Relaxed point defects in Sr3SnO (P63/mmc)

Each is one defect in a periodic cell, named by the atoms that it adds and removes. Nearby atoms may have rearranged, and its site needn't be the most stable one. Unless it was free, the lattice is the bulk crystal's, which may come from another functional.

One O vacancy (O11Sn12Sr36, charge +2), relaxed in r2SCAN+rVV10:
59
Lattice="0 0 12.095 10.8713 6.2766 0 0 12.5531 0" pbc="T T T"
O 7.25 12.554 -0.001
Sn 3.583 2.074 1.484
Sr 5.362 5.249 1.507
Sr 1.873 5.288 1.508
Sr 3.653 8.294 1.508
Sn 7.285 8.346 1.484
Sr 5.518 11.53 1.505
Sr 9.012 11.575 1.51
Sr 7.226 14.573 1.506
Sn 10.869 14.694 1.486
Sr 0.01 2.189 1.645
Sr 1.898 11.47 1.639
Sr 8.995 5.193 1.655
O 0.002 0.005 2.905
O 3.624 6.278 3.023
O 7.245 12.555 3.024
Sr 1.764 1.024 4.543
Sn 7.25 4.187 4.536
Sr 3.617 4.253 4.527
Sr 1.863 7.286 4.536
Sr 5.373 7.294 4.534
Sr 9.102 7.302 4.541
Sr 0.002 10.514 4.54
Sn 3.625 10.457 4.54
Sr 7.246 10.529 4.537
Sn 10.868 10.464 4.54
Sr 5.489 13.566 4.529
Sr 9 13.566 4.533
O 0.002 0.002 6.043
O 3.627 6.276 6.046
O 7.247 12.56 6.046
Sr 9.11 5.26 7.545
Sr 10.867 8.322 7.544
Sn 0.006 8.371 7.55
Sr 1.77 11.529 7.544
Sn 3.625 2.096 7.554
Sr 1.872 5.271 7.556
Sr 5.387 5.271 7.563
Sr 3.628 8.304 7.56
Sn 7.248 8.378 7.55
Sr 5.503 11.539 7.559
Sr 9.008 11.545 7.557
Sr 7.252 14.584 7.562
O 3.628 6.276 9.069
O 7.251 12.56 9.069
O 0.003 0.005 9.183
Sr 1.878 1.088 10.438
Sr 8.975 7.364 10.442
Sr 10.867 16.65 10.441
Sn 0.006 4.142 10.604
Sn 7.288 4.21 10.605
Sr 3.648 4.259 10.589
Sr 1.866 7.267 10.58
Sr 5.352 7.309 10.587
Sn 3.588 10.489 10.606
Sr 7.221 10.542 10.58
Sr 9.001 13.545 10.59
Sr 5.51 13.585 10.589
O 3.622 6.28 12.094

One O vacancy (O11Sn12Sr36, charge +1, atomic moments summing to 0.2 μB), relaxed in r2SCAN+rVV10:
59
Lattice="0 0 12.095 10.8713 6.2766 0 0 12.5531 0" pbc="T T T"
Sn 3.602 2.083 1.498
Sr 1.87 5.281 1.509
Sr 5.37 5.257 1.507
Sr 3.642 8.3 1.508
Sn 7.263 8.362 1.494
Sr 5.508 11.532 1.512
Sr 9.011 11.563 1.507
Sr 7.237 14.576 1.508
Sn 10.87 14.668 1.495
Sr 0 2.136 1.604
Sr 9.022 5.21 1.61
Sr 1.849 11.491 1.604
O 0 0.003 2.943
O 3.626 6.278 3.023
O 7.249 12.556 3.023
Sr 1.763 1.022 4.541
Sn 0.006 4.188 4.536
Sr 3.626 4.25 4.534
Sn 7.257 4.19 4.542
Sr 1.868 7.293 4.531
Sr 5.377 7.294 4.536
Sr 9.104 7.299 4.538
Sr 0 10.516 4.537
Sn 3.629 10.466 4.536
Sr 7.246 10.529 4.534
Sr 5.491 13.571 4.533
Sr 9.002 13.57 4.535
O 0.001 0.003 6.044
O 3.624 6.279 6.046
O 7.248 12.557 6.046
Sn 3.616 2.092 7.548
Sr 9.11 5.261 7.547
Sr 1.77 11.537 7.548
Sr 0.002 2.042 7.551
Sr 1.872 5.264 7.558
Sr 5.383 5.265 7.558
Sr 3.63 8.306 7.558
Sn 7.243 8.369 7.555
Sr 5.496 11.542 7.558
Sr 9.006 11.543 7.56
Sr 7.247 14.585 7.559
Sn 10.866 14.648 7.554
O 0.003 0.002 9.144
O 3.625 6.279 9.069
O 7.248 12.558 9.069
Sr 1.851 1.074 10.478
Sr 9.026 7.346 10.483
Sr 0.001 10.422 10.483
Sn 0.004 4.167 10.595
Sn 7.272 4.2 10.592
Sr 3.634 4.259 10.584
Sr 1.863 7.273 10.586
Sr 5.365 7.305 10.579
Sn 3.611 10.473 10.597
Sr 7.231 10.535 10.583
Sr 5.503 13.578 10.585
Sr 9.004 13.555 10.583
O 3.626 6.279 12.093
O 7.248 12.557 12.094

One Sn vacancy (O12Sn11Sr36, charge +2), relaxed in r2SCAN+rVV10:
59
Lattice="0 0 12.095 10.8713 6.2766 0 0 12.5531 0" pbc="T T T"
Sr 0.003 1.982 1.448
Sr 1.903 5.28 1.436
Sn 3.58 2.112 1.548
Sr 5.401 5.277 1.51
Sr 3.647 8.316 1.507
Sr 1.758 11.511 1.507
Sr 5.467 11.555 1.496
Sr 8.966 11.568 1.451
Sr 7.224 14.597 1.51
Sr 9.118 17.788 1.49
Sn 7.286 8.394 1.552
Sn 10.862 14.601 1.552
O 3.609 6.274 3.024
O 10.862 6.284 3.019
O 7.249 12.545 3.02
Sr 3.707 4.258 4.533
Sr 9.063 7.201 4.527
Sr 5.389 7.3 4.532
Sr 1.914 7.365 4.534
Sn 3.617 10.469 4.535
Sr 7.142 10.527 4.53
Sr 1.785 13.482 4.524
Sr 5.47 13.571 4.53
Sr 8.942 13.643 4.527
Sn 7.246 16.725 4.534
Sr 10.863 16.783 4.529
O 3.607 6.269 6.037
O 10.866 6.285 6.038
O 7.25 12.547 6.038
Sn 3.575 2.123 7.511
Sn 7.28 8.39 7.494
Sr 1.761 11.519 7.546
Sr 7.23 14.597 7.548
Sn 10.869 14.595 7.508
Sr 0.007 1.989 7.61
Sr 1.91 5.286 7.628
Sr 5.406 5.28 7.555
Sr 3.647 8.319 7.557
Sr 5.474 11.554 7.565
Sr 8.971 11.566 7.61
Sr 9.12 17.793 7.566
O 3.647 6.291 9.069
O 0.002 12.535 9.067
O 7.231 12.568 9.068
Sn 0.011 4.19 10.581
Sr 3.647 4.245 10.578
Sn 7.257 4.189 10.58
Sr 1.878 7.316 10.578
Sr 5.392 7.302 10.576
Sr 9.103 7.273 10.576
Sr 0 10.514 10.574
Sn 3.635 10.465 10.58
Sr 7.227 10.527 10.578
Sr 1.77 13.557 10.577
Sr 5.481 13.576 10.577
Sr 8.994 13.592 10.579
O 3.647 6.289 12.088
O 0.002 12.532 12.085
O 7.228 12.565 12.088

One Sn vacancy (O12Sn11Sr36, charge +3, atomic moments summing to 0.2 μB), relaxed in r2SCAN+rVV10:
59
Lattice="0 0 12.095 10.8713 6.2766 0 0 12.5531 0" pbc="T T T"
Sr 0.002 1.962 1.422
Sr 1.923 5.293 1.419
Sr 8.947 11.574 1.426
Sr 5.412 5.286 1.511
Sr 3.66 8.32 1.507
Sr 1.757 11.501 1.504
Sr 5.459 11.56 1.498
Sr 7.213 14.6 1.511
Sr 9.119 17.777 1.499
Sn 3.556 2.13 1.571
Sn 7.304 8.405 1.567
Sn 10.868 14.576 1.572
O 3.615 6.275 3.025
O 10.869 6.282 3.017
O 7.247 12.549 3.018
Sr 3.752 4.266 4.535
Sr 9.057 7.161 4.522
Sr 5.398 7.304 4.534
Sr 1.943 7.396 4.536
Sn 3.618 10.468 4.535
Sr 7.109 10.54 4.526
Sr 1.801 13.448 4.525
Sr 5.464 13.578 4.53
Sr 8.917 13.673 4.528
Sn 7.25 16.729 4.536
Sr 10.859 16.775 4.527
O 3.611 6.272 6.04
O 10.868 6.281 6.036
O 7.248 12.55 6.039
Sn 3.556 2.136 7.488
Sn 7.3 8.403 7.48
Sr 1.76 11.508 7.55
Sr 7.219 14.601 7.548
Sn 10.87 14.573 7.489
Sr 0.008 1.966 7.632
Sr 1.924 5.296 7.649
Sr 5.414 5.286 7.557
Sr 3.661 8.322 7.561
Sr 5.464 11.56 7.559
Sr 8.953 11.577 7.634
Sr 9.122 17.779 7.556
O 3.658 6.297 9.073
O 7.215 12.573 9.07
O 10.869 18.795 9.067
Sn 0.007 4.19 10.58
Sr 3.65 4.247 10.579
Sn 7.251 4.186 10.579
Sr 1.881 7.318 10.58
Sr 5.391 7.305 10.58
Sr 9.102 7.271 10.577
Sr 0.001 10.509 10.57
Sn 3.63 10.462 10.58
Sr 7.218 10.528 10.578
Sr 1.769 13.544 10.576
Sr 5.473 13.577 10.574
Sr 8.987 13.596 10.578
O 3.657 6.296 12.088
O 7.214 12.574 12.084
O 10.87 18.792 12.082

One Sn vacancy (O12Sn11Sr36, charge +1, atomic moments summing to 0.2 μB), relaxed in r2SCAN+rVV10:
59
Lattice="0 0 12.095 10.8713 6.2766 0 0 12.5531 0" pbc="T T T"
O 0.002 12.546 0
O 7.243 12.564 0.002
Sr 1.892 5.277 1.412
Sr 0.012 2.025 1.47
Sn 3.617 2.098 1.526
Sr 5.4 5.277 1.488
Sr 3.646 8.316 1.481
Sr 1.765 11.535 1.512
Sr 5.496 11.55 1.507
Sr 9.009 11.555 1.471
Sr 7.247 14.592 1.519
Sn 10.868 14.641 1.527
Sr 9.127 17.811 1.51
Sn 7.276 8.388 1.553
O 0 0.024 3.033
O 3.624 6.282 2.999
O 7.266 12.543 3.032
Sr 3.676 4.258 4.496
Sr 1.896 7.339 4.493
Sr 5.383 7.294 4.518
Sn 3.619 10.473 4.536
Sr 1.768 13.524 4.538
Sr 5.478 13.57 4.536
Sr 8.966 13.609 4.54
Sn 7.249 16.723 4.535
Sr 10.857 16.792 4.535
Sr 9.077 7.228 4.554
Sr 7.18 10.523 4.554
O 3.589 6.262 6.009
O 10.862 6.287 6.048
O 7.25 12.539 6.05
Sn 3.595 2.102 7.516
Sr 5.379 5.26 7.531
Sr 3.622 8.306 7.537
Sn 7.235 8.365 7.525
Sn 10.863 14.619 7.513
Sr 1.868 5.262 7.59
Sr 10.863 8.293 7.623
Sr 1.754 11.532 7.558
Sr 5.477 11.546 7.581
Sr 8.986 11.538 7.623
Sr 7.239 14.583 7.552
Sr 9.116 17.798 7.576
O 3.625 6.277 9.051
O 7.226 12.564 9.082
O 10.865 18.808 9.081
Sr 5.38 7.299 10.543
Sn 0.004 4.188 10.585
Sr 3.637 4.243 10.558
Sn 7.255 4.189 10.581
Sr 1.871 7.311 10.56
Sr 9.102 7.285 10.59
Sr 0.009 10.517 10.589
Sn 3.635 10.463 10.58
Sr 7.229 10.524 10.591
Sr 1.76 13.558 10.587
Sr 5.481 13.573 10.59
Sr 8.998 13.578 10.586
O 3.653 6.293 12.062

One Sn vacancy (O12Sn11Sr36, charge -1, atomic moments summing to 0.2 μB), relaxed in r2SCAN+rVV10:
59
Lattice="0 0 12.095 10.8713 6.2766 0 0 12.5531 0" pbc="T T T"
O 0.001 0.002 0
Sr 1.864 5.263 1.485
Sr 5.38 5.263 1.478
Sr 3.635 8.309 1.474
Sr 10.866 8.306 1.517
Sn 7.237 8.366 1.486
Sr 1.758 11.537 1.507
Sr 5.489 11.549 1.515
Sr 9.001 11.54 1.499
Sn 3.633 14.639 1.484
Sr 7.239 14.585 1.507
Sn 10.867 14.666 1.483
Sr 9.125 17.805 1.508
O 3.633 6.288 2.993
O 0.001 12.546 3.031
O 7.246 12.558 3.027
Sr 3.638 4.26 4.501
Sr 9.089 7.234 4.549
Sr 1.892 7.319 4.499
Sr 5.392 7.3 4.507
Sr 0.002 10.508 4.543
Sn 3.63 10.473 4.536
Sr 7.216 10.525 4.545
Sr 1.776 13.51 4.546
Sr 5.481 13.576 4.54
Sr 8.974 13.61 4.539
Sn 7.25 16.727 4.537
O 3.646 6.293 6.018
O 0.004 12.548 6.053
O 7.253 12.563 6.051
Sr 1.865 5.265 7.518
Sr 5.38 5.266 7.54
Sr 3.635 8.305 7.542
Sr 0.003 2.031 7.579
Sn 7.229 8.362 7.563
Sr 1.763 11.544 7.578
Sr 5.492 11.546 7.562
Sr 9.006 11.545 7.59
Sn 3.629 14.639 7.556
Sr 7.245 14.586 7.572
Sn 10.866 14.659 7.557
Sr 9.12 17.809 7.575
O 3.618 6.277 9.05
O 10.869 6.274 9.083
O 7.242 12.558 9.081
Sr 1.75 1.026 10.588
Sr 3.611 4.244 10.558
Sn 7.252 4.186 10.585
Sr 1.853 7.287 10.555
Sr 5.37 7.284 10.556
Sr 9.105 7.297 10.594
Sr -0.001 10.525 10.59
Sn 3.627 10.461 10.585
Sr 7.235 10.519 10.591
Sn 10.87 10.466 10.589
Sr 5.484 13.57 10.585
Sr 9.002 13.57 10.587
O 3.618 6.278 12.062
O 7.243 12.558 12.093

One Sr vacancy (O12Sn12Sr35, charge -2), relaxed in r2SCAN+rVV10:
59
Lattice="0 0 12.095 10.8713 6.2766 0 0 12.5531 0" pbc="T T T"
Sr 1.838 4.989 1.51
Sr 5.386 5.218 1.511
Sr 9.183 5.352 1.51
Sr 3.529 8.236 1.51
Sn 7.102 8.35 1.507
Sr 9.047 11.276 1.508
Sr 5.493 11.495 1.507
Sr 1.704 11.622 1.511
Sr 7.355 14.507 1.509
Sn 3.764 14.623 1.502
Sn 10.867 14.55 1.505
O 3.598 6.211 3.021
O 7.276 12.484 3.02
O 0.006 12.345 3.093
Sr 1.658 1.107 4.339
Sr 9.199 7.368 4.358
Sr 1.848 7.246 4.5
Sr 5.379 7.294 4.506
Sr 9.013 13.528 4.497
Sr 5.488 13.573 4.505
Sn 0.005 4.243 4.646
Sr 3.655 4.245 4.579
Sn 7.257 4.198 4.561
Sn 3.629 10.473 4.559
Sr 7.224 10.519 4.576
Sr 10.87 16.775 4.61
O 0.001 0.091 6.037
O 3.634 6.304 6.044
O 7.24 12.582 6.042
Sn 3.648 2.139 7.55
Sn 7.223 8.413 7.55
Sr 0.003 2.099 7.558
Sr 1.865 5.305 7.559
Sr 5.402 5.327 7.556
Sr 9.11 5.411 7.56
Sn -0.001 8.407 7.555
Sr 3.605 8.357 7.558
Sr 5.484 11.596 7.556
Sr 9.014 11.581 7.555
Sr 1.777 11.698 7.557
Sr 7.273 14.631 7.554
O 0.004 0.089 9.08
O 3.633 6.305 9.07
O 7.242 12.581 9.069
Sn 0.007 4.242 10.474
Sr 3.652 4.244 10.534
Sr 0.001 10.501 10.504
Sr 7.223 10.523 10.532
Sn 7.259 4.196 10.566
Sr 1.852 7.248 10.611
Sr 5.379 7.299 10.604
Sn 3.628 10.475 10.563
Sr 9.018 13.529 10.613
Sr 5.486 13.569 10.606
Sr 1.662 1.101 10.772
Sr 9.202 7.374 10.761
O 0.004 12.347 12.022
O 3.602 6.207 12.091
O 7.277 12.486 12.091

One interstitial O atom (O13Sn12Sr36, charge -2), relaxed in r2SCAN+rVV10:
61
Lattice="0 0 12.095 10.8713 6.2766 0 0 12.5531 0" pbc="T T T"
O 0.047 0.026 0.001
Sn 3.584 2.071 1.5
O 7.252 4.186 1.481
Sr 1.885 5.268 1.466
Sr 5.383 5.257 1.459
Sn 0.036 8.344 1.489
Sr 3.631 8.295 1.471
Sn 7.241 8.418 1.489
Sr 8.997 11.546 1.463
Sr 5.505 11.553 1.467
Sr 7.251 14.587 1.453
Sr 0.009 2.014 1.553
Sr 9.112 5.263 1.584
Sr 1.746 11.549 1.556
O 3.573 6.309 3.021
O 7.253 12.494 3.017
O 0.065 0.039 3.103
Sn 0.007 4.189 4.535
Sr 3.643 4.261 4.501
Sr 1.847 7.308 4.496
Sr 5.378 7.266 4.497
Sn 3.634 10.463 4.535
Sr 7.242 10.5 4.492
Sr 5.512 13.58 4.496
Sr 8.981 13.581 4.491
Sr 9.119 7.274 4.598
Sr 1.78 13.578 4.585
Sr 10.855 16.817 4.595
Sn 7.276 4.2 4.809
O 3.607 6.286 6.008
O 7.249 12.534 6.003
O 0.024 0.015 6.09
Sn 3.593 2.075 7.536
Sr 5.407 5.249 7.518
Sr 1.872 5.271 7.52
Sr 3.631 8.301 7.516
Sn 0.024 8.352 7.541
Sn 7.244 8.4 7.54
Sr 5.5 11.538 7.51
Sr 9.003 11.542 7.516
Sr 7.255 14.61 7.511
Sr 0.004 2.03 7.607
Sr 9.096 5.254 7.602
Sr 1.759 11.538 7.603
O 3.607 6.29 9.029
O 7.247 12.533 9.024
O 0.02 0.011 9.108
Sn 7.227 16.724 10.277
Sr 3.636 4.261 10.527
Sr 1.844 7.303 10.541
Sr 5.377 7.268 10.532
Sr 7.248 10.502 10.532
Sr 5.507 13.58 10.521
Sr 8.984 13.57 10.526
Sr 1.773 1.026 10.619
Sn 0.006 4.188 10.562
Sr 9.117 7.272 10.618
Sn 3.631 10.462 10.562
Sr 10.846 16.814 10.622
O 3.566 6.312 12.017
O 7.247 12.486 12.013

One interstitial O atom (O13Sn12Sr36, charge -1, atomic moments summing to 0.4 μB), relaxed in r2SCAN+rVV10:
61
Lattice="0 0 12.095 10.8713 6.2766 0 0 12.5531 0" pbc="T T T"
O 0.011 0.006 0.005
O 7.277 4.201 0.647
Sn 3.604 2.081 1.494
Sr 5.427 5.242 1.496
Sr 1.891 5.264 1.51
Sr 3.64 8.293 1.513
Sr 10.87 8.295 1.538
Sn 0.02 8.36 1.499
Sn 7.248 8.393 1.497
Sr 1.747 11.54 1.538
Sr 5.503 11.56 1.509
Sr 9.002 11.556 1.508
Sr 7.254 14.632 1.492
Sr 9.084 5.248 1.558
O 3.59 6.3 3.048
O 7.252 12.512 3.044
O 0.048 0.028 3.073
Sn 0.006 4.186 4.546
Sr 3.641 4.259 4.53
Sr 1.85 7.303 4.522
Sr 5.38 7.271 4.53
Sn 3.629 10.464 4.546
Sr 7.244 10.506 4.519
Sr 5.508 13.579 4.524
Sr 8.987 13.577 4.525
Sr 1.776 1.025 4.557
Sn 7.256 4.19 4.641
Sr 9.119 7.278 4.561
Sr 10.859 16.814 4.561
O 3.613 6.283 6.04
O 7.248 12.541 6.036
O 0.014 0.009 6.068
Sr 1.866 5.274 7.545
Sr 3.621 8.304 7.543
Sr 5.5 11.53 7.539
Sr 9.001 11.533 7.54
Sr 0.012 2.028 7.577
Sn 3.607 2.084 7.552
Sr 5.391 5.256 7.56
Sr 9.103 5.255 7.584
Sn 0.011 8.36 7.554
Sn 7.244 8.386 7.556
Sr 1.76 11.545 7.577
Sr 7.251 14.592 7.555
O 0.018 0.011 9.09
O 3.6 6.291 9.063
O 7.246 12.526 9.059
Sn 7.237 16.729 10.386
Sr 1.763 1.019 10.606
Sn 0.003 4.188 10.577
Sr 3.591 4.257 10.56
Sr 1.852 7.299 10.586
Sr 5.355 7.308 10.562
Sr 9.129 7.301 10.596
Sr 0.012 10.535 10.597
Sn 3.627 10.46 10.577
Sr 7.246 10.509 10.581
Sr 5.483 13.542 10.557
Sr 9.005 13.535 10.558
O 3.608 6.29 12.073
O 7.25 12.532 12.07

One interstitial Sn atom (O12Sn13Sr36, charge +2), relaxed in r2SCAN+rVV10:
61
Lattice="0 0 12.095 10.8713 6.2766 0 0 12.5531 0" pbc="T T T"
O 0.126 0.073 0.291
Sr 1.838 5.309 1.429
Sr 3.611 8.319 1.375
Sr 9.001 11.51 1.404
Sr 5.32 5.253 1.535
Sn 7.223 8.312 1.494
Sr 5.511 11.494 1.464
Sn 10.812 14.658 1.501
Sn 3.66 2.112 1.551
Sr 7.214 14.523 1.596
Sr 0.106 2.074 1.8
Sr 1.847 11.61 1.805
Sr 9.245 5.348 2.045
O 3.566 6.321 2.944
O 7.257 12.472 2.981
O 0.127 0.077 3.343
Sr 3.542 4.263 4.432
Sr 1.834 7.357 4.431
Sr 5.322 7.377 4.402
Sr 9.054 13.469 4.44
Sr 7.275 10.461 4.468
Sr 5.461 13.488 4.476
Sn 0.007 4.2 4.566
Sn 3.643 10.464 4.568
Sn 7.24 16.726 4.575
Sr 1.793 1.039 4.837
Sr 0.047 10.536 4.85
Sr 9.15 7.334 4.851
O 3.515 6.362 5.912
O 7.265 12.42 5.947
O 0.029 0.019 6.317
Sr 5.307 5.384 7.203
Sr 7.333 14.456 7.246
Sr 1.809 5.328 7.451
Sr 3.564 8.341 7.496
Sr 5.516 11.465 7.489
Sr 9.004 11.461 7.534
Sn 3.656 2.112 7.634
Sn 7.249 8.338 7.609
Sn 10.846 14.665 7.606
Sr 0.012 2.026 7.835
Sr 1.765 11.548 7.826
Sr 9.117 17.815 7.84
O 3.538 6.317 8.969
O 7.239 12.479 9.001
O 0.041 12.574 9.336
Sn 6.569 3.837 9.496
Sr 3.426 4.295 10.48
Sr 5.369 7.219 10.453
Sr 1.82 7.327 10.49
Sr 7.248 10.471 10.523
Sr 5.439 13.409 10.519
Sr 8.944 13.585 10.492
Sn 3.651 10.435 10.62
Sn 10.848 10.496 10.624
Sr 1.821 1.054 10.84
Sr 9.253 7.388 10.903
Sr 0.183 10.596 10.901
Sn 7.815 16.999 11.67
O 3.605 6.269 12.013
O 7.23 12.542 12.047

One interstitial Sn atom (O12Sn13Sr36, charge -2), loosely relaxed in r2SCAN+rVV10:
61
Lattice="0 0 12.095 10.8713 6.2766 0 0 12.5531 0" pbc="T T T"
O 7.291 12.411 0.197
O 0.144 12.582 0.206
Sr 5.478 5.199 1.035
Sr 1.898 5.273 1.303
Sr 3.62 8.272 1.294
Sn 7.271 8.329 1.532
Sn 3.663 14.647 1.539
Sr 0.026 2.031 1.634
Sn 0.095 8.312 1.643
Sr 5.511 11.507 1.629
Sr 9.006 11.453 1.73
Sr 1.838 11.588 1.735
Sr 7.285 14.498 1.874
Sr 9.219 17.815 1.88
O 3.677 6.249 2.787
O 7.249 12.451 3.227
O 0.088 12.601 3.233
Sr 3.67 4.248 4.246
Sr 5.395 7.264 4.237
Sr 1.867 7.291 4.286
Sn 10.848 10.444 4.564
Sn 3.632 10.496 4.57
Sn 7.285 16.722 4.614
Sr 1.736 1.095 4.73
Sr 9.122 7.323 4.747
Sr 0.047 10.525 4.744
Sr 7.181 10.5 4.731
Sr 5.463 13.54 4.737
Sr 9.025 13.536 4.73
O 3.545 6.329 5.766
O 10.85 6.296 6.216
O 7.225 12.562 6.21
Sr 5.281 5.339 7.161
Sr 1.785 5.315 7.255
Sr 3.533 8.37 7.267
Sn 3.538 2.086 7.518
Sn 7.21 8.455 7.529
Sn 10.848 14.658 7.547
Sr 8.955 11.541 7.701
Sr 1.747 11.611 7.705
Sr 7.267 14.639 7.731
Sr 9.085 17.765 7.745
Sr 10.799 8.3 7.807
Sr 5.472 11.612 7.804
O 3.388 6.419 8.79
O 7.279 12.578 9.242
O 10.869 18.796 9.251
Sn 6.471 4.62 9.764
Sr 3.373 4.342 10.241
Sr 5.184 7.453 10.24
Sr 1.777 7.339 10.362
Sn 3.675 10.546 10.641
Sn 10.82 10.373 10.654
Sr 7.238 10.477 10.734
Sr 1.79 1.052 10.754
Sr 9 6.991 10.815
Sr 0.296 10.537 10.804
Sr 9.139 13.311 10.806
Sr 5.701 13.809 10.818
Sn 8.2 16.192 11.541
O 3.509 6.339 11.852

One interstitial Sn atom (O12Sn13Sr36, charge +1, atomic moments summing to 0.5 μB), relaxed in r2SCAN+rVV10:
61
Lattice="0 0 12.095 10.8713 6.2766 0 0 12.5531 0" pbc="T T T"
O 0.194 0.111 0.304
Sr 1.853 5.309 1.417
Sr 3.635 8.309 1.368
Sr 9.005 11.533 1.4
Sr 5.348 5.228 1.476
Sn 7.236 8.311 1.496
Sr 5.521 11.502 1.452
Sn 3.659 14.664 1.548
Sn 10.818 14.661 1.505
Sr 7.209 14.555 1.554
Sr 0.113 2.079 1.819
Sr 1.856 11.614 1.829
Sr 9.253 5.349 2.079
O 3.586 6.303 2.928
O 7.252 12.493 2.97
O 0.127 0.075 3.359
Sr 3.551 4.246 4.417
Sr 1.848 7.348 4.419
Sr 5.337 7.333 4.408
Sr 7.272 10.473 4.46
Sr 5.45 13.499 4.466
Sr 9.026 13.501 4.45
Sn 3.651 10.444 4.556
Sn 10.866 10.494 4.554
Sn 7.234 16.723 4.578
Sr 1.78 1.031 4.849
Sr 9.133 7.315 4.884
Sr 0.027 10.529 4.882
O 3.526 6.339 5.908
O 7.251 12.439 5.948
O 10.862 6.272 6.332
Sr 5.293 5.308 7.235
Sr 7.256 14.486 7.28
Sr 1.799 5.321 7.43
Sr 3.569 8.325 7.479
Sr 5.503 11.468 7.474
Sr 8.993 11.482 7.523
Sn 3.587 2.077 7.563
Sn 7.234 8.336 7.607
Sn 10.832 14.655 7.608
Sr 0.019 2.023 7.834
Sr 1.767 11.564 7.824
Sr 9.089 17.796 7.922
O 3.524 6.312 8.956
O 7.227 12.478 8.993
O 0.067 12.589 9.351
Sn 6.495 3.806 9.637
Sr 5.377 7.197 10.43
Sr 3.393 4.285 10.453
Sr 1.82 7.329 10.479
Sr 7.25 10.475 10.518
Sr 5.417 13.399 10.498
Sr 8.933 13.604 10.474
Sn 3.676 10.42 10.61
Sn 10.836 10.518 10.615
Sr 1.843 1.071 10.841
Sr 9.291 7.413 10.922
Sr 0.245 10.62 10.921
Sn 7.958 17.063 11.657
O 3.604 6.266 11.996
O 7.227 12.551 12.035

One interstitial Sn atom (O12Sn13Sr36, charge -1, atomic moments summing to 0.4 μB), loosely relaxed in r2SCAN+rVV10:
61
Lattice="0 0 12.095 10.8713 6.2766 0 0 12.5531 0" pbc="T T T"
O 7.284 12.438 0.19
O 0.116 12.579 0.199
Sr 5.465 5.221 1.064
Sr 1.887 5.28 1.308
Sr 3.61 8.283 1.302
Sn 7.268 8.333 1.526
Sn 3.662 14.65 1.528
Sn 0.083 8.318 1.634
Sr 0.038 2.034 1.657
Sr 5.514 11.5 1.651
Sr 9.007 11.457 1.726
Sr 1.834 11.588 1.729
Sr 7.291 14.503 1.86
Sr 9.211 17.817 1.877
O 3.669 6.253 2.787
O 7.251 12.459 3.226
O 0.09 12.599 3.234
Sr 3.656 4.25 4.236
Sr 5.386 7.278 4.228
Sr 1.857 7.289 4.288
Sn 10.848 10.434 4.572
Sn 3.64 10.502 4.579
Sn 7.285 16.721 4.6
Sr 1.752 1.084 4.738
Sr 9.13 7.312 4.742
Sr 0.058 10.52 4.736
Sr 7.197 10.497 4.728
Sr 5.478 13.543 4.735
Sr 9.033 13.533 4.726
O 3.534 6.33 5.762
O 10.868 6.293 6.221
O 7.235 12.549 6.212
Sr 5.272 5.343 7.119
Sr 1.783 5.317 7.264
Sr 3.519 8.362 7.269
Sn 3.578 2.103 7.568
Sn 7.212 8.41 7.563
Sn 10.844 14.659 7.55
Sr 8.966 11.524 7.704
Sr 1.764 11.6 7.714
Sr 7.292 14.62 7.726
Sr 9.115 17.752 7.735
Sr 10.816 8.294 7.791
Sr 5.479 11.593 7.78
O 3.382 6.42 8.799
O 0.006 12.526 9.25
O 7.275 12.561 9.241
Sn 6.468 4.634 9.733
Sr 3.364 4.351 10.263
Sr 5.158 7.47 10.259
Sr 1.764 7.341 10.367
Sn 10.818 10.378 10.649
Sn 3.669 10.552 10.644
Sr 7.237 10.468 10.744
Sr 1.796 1.054 10.755
Sr 9.062 7.079 10.82
Sr 0.286 10.537 10.802
Sr 9.132 13.31 10.797
Sr 5.647 13.713 10.809
Sn 8.161 16.215 11.504
O 3.506 6.344 11.86

One interstitial Sr atom (O12Sn12Sr37, charge +2), relaxed in r2SCAN+rVV10:
61
Lattice="0 0 12.095 10.8713 6.2766 0 0 12.5531 0" pbc="T T T"
O 3.669 6.226 0.037
O 7.28 12.573 0.056
Sr 0.106 1.935 1.467
Sr 3.734 8.244 1.491
Sn 7.311 8.317 1.472
Sr 9.062 11.484 1.536
Sr 9.09 17.709 1.469
Sr 1.897 5.252 1.554
Sr 5.434 5.255 1.592
Sr 5.625 11.427 1.633
Sr 7.281 14.522 1.62
Sn 10.85 14.563 1.555
Sn 3.75 2.201 1.741
Sr 1.61 11.103 1.869
O 10.818 18.718 2.971
O 3.652 6.273 3.056
O 7.277 12.491 3.094
Sr 9.029 7.203 4.351
Sn 0.031 4.155 4.486
Sr 1.884 7.304 4.533
Sr 1.741 13.514 4.483
Sr 3.628 4.248 4.584
Sr 5.365 7.298 4.594
Sn 3.638 10.449 4.598
Sr 5.508 13.535 4.602
Sr 9.05 13.467 4.553
Sn 7.241 16.713 4.56
Sr 7.293 10.484 4.655
Sr 10.706 16.718 4.68
O 10.81 6.27 5.969
O 3.617 6.269 6.076
O 7.274 12.545 6.104
Sr 10.579 8.372 7.18
Sr 1.725 11.603 7.495
Sr 7.341 14.614 7.517
Sr 1.86 5.275 7.579
Sr 5.362 5.253 7.562
Sr 9.027 5.305 7.551
Sr 3.619 8.301 7.582
Sn 0.018 8.401 7.593
Sn 7.195 8.379 7.562
Sr 5.503 11.559 7.637
Sn 3.621 14.641 7.633
Sr 9.029 11.606 7.666
O 10.732 6.393 8.958
O 3.632 6.225 9.093
O 7.298 12.632 9.104
Sr 1.258 1.727 9.942
Sr 8.979 7.325 10.529
Sn 3.789 10.118 10.523
Sr 0.099 10.63 10.497
Sr 3.699 4.271 10.635
Sr 5.431 7.21 10.564
Sr 1.901 7.268 10.619
Sr 7.24 10.59 10.624
Sn 10.757 10.679 10.625
Sr 5.764 13.785 10.56
Sn 7.343 16.78 10.608
Sr 9.095 13.662 10.67
Sr 2.882 12.732 11.674
O 0.498 12.612 11.969
